Relaxed structures: Al0.5625Ga0.4375As/GaP0.5625Sb0.4375 on GaAs(001)

Each layer is strained to the substrate's lattice, and an alloy is one quasirandom cell.

A superlattice of the two layers (Al13As24Ga35P15Sb9), relaxed in r2SCAN:
96
Lattice="7.9917 0 0 0 7.9917 0 0 0 34.3605" pbc="T T T"
Al 7.989 0.002 0.589
Al 0.026 3.988 0.63
Al 4.004 0.143 0.699
Ga 3.967 3.889 0.735
As 1.973 0.023 2.068
As 6.023 0.023 2.075
As 1.967 3.969 2.125
As 6.019 3.973 2.077
Al 1.975 1.986 3.543
Ga 6.03 2.001 3.534
Ga 2.001 6 3.495
Ga 5.992 5.989 3.485
As 4.003 1.989 4.93
As 3.999 6 4.923
As 7.99 6.001 4.926
As 0.005 1.991 4.984
Ga 0.001 4.01 6.369
Ga 3.998 3.997 6.351
Al 4.001 7.989 6.363
Al 7.99 7.978 6.382
As 2.003 3.998 7.795
As 5.991 3.996 7.794
As 2.005 7.987 7.793
As 5.99 7.989 7.793
Al 1.999 1.996 9.22
Al 5.993 1.992 9.22
Al 2 5.993 9.22
Ga 5.991 5.994 9.22
As 3.999 1.989 10.648
As 7.989 1.99 10.648
As -0.001 5.998 10.649
As 3.997 6.001 10.645
Ga 4.009 4.001 12.061
Al 7.977 3.995 12.061
Al 0.002 7.989 12.091
Al 3.996 7.986 12.089
As 1.998 3.993 13.451
As 5.991 3.999 13.509
As 2.003 7.981 13.522
As 5.991 7.987 13.516
Al 2.017 2.029 14.896
Ga 5.975 1.999 14.938
Ga 1.997 5.946 14.92
Ga 5.992 5.992 14.956
As 0.02 2.037 16.3
As 3.976 2.029 16.368
As 0.015 5.965 16.365
As 3.977 5.963 16.369
Ga 0.112 0.039 17.685
Ga 3.867 7.99 17.736
Ga 7.985 3.963 17.818
Ga 4.005 3.998 17.862
P 1.968 0.024 19.133
P 1.978 3.979 19.145
Sb 6.009 0.011 19.2
P 6.019 3.966 19.219
Ga 1.907 5.994 20.423
Ga 1.986 2.008 20.518
Ga 6.141 5.855 20.632
Ga 5.994 2.114 20.72
P 0.067 2.021 21.948
P 3.916 2.03 21.959
P 0.1 5.97 21.95
Sb 3.951 5.981 22.026
Ga 0.119 0.007 23.272
Ga 0.141 3.99 23.299
Ga 3.852 0.184 23.434
Ga 3.828 3.829 23.469
P 1.937 0.053 24.819
P 1.931 3.944 24.829
Sb 6.032 0.068 24.855
Sb 6.03 3.941 24.862
Ga 1.975 5.975 26.079
Ga 1.871 2.021 26.246
Ga 5.965 6.005 26.39
Ga 6.185 1.999 26.565
P 0.125 2.034 27.872
Sb 3.94 2.014 27.871
Sb 0.074 5.98 27.853
Sb 3.879 5.957 27.873
Ga 0.17 0.162 29.279
Ga 0.056 3.855 29.401
Ga 3.793 7.986 29.453
Ga 3.975 3.977 29.568
Sb 6.032 0.028 30.764
P 6.06 3.925 30.795
P 1.921 0.047 30.86
P 1.955 3.95 30.853
Ga 1.848 5.985 32.113
Ga 6.178 5.842 32.166
Ga 1.985 2.01 32.267
Ga 6 2.104 32.33
P 0.013 2.018 33.648
P 3.981 2.033 33.636
P 0.027 5.964 33.633
Sb 4.001 5.981 33.572
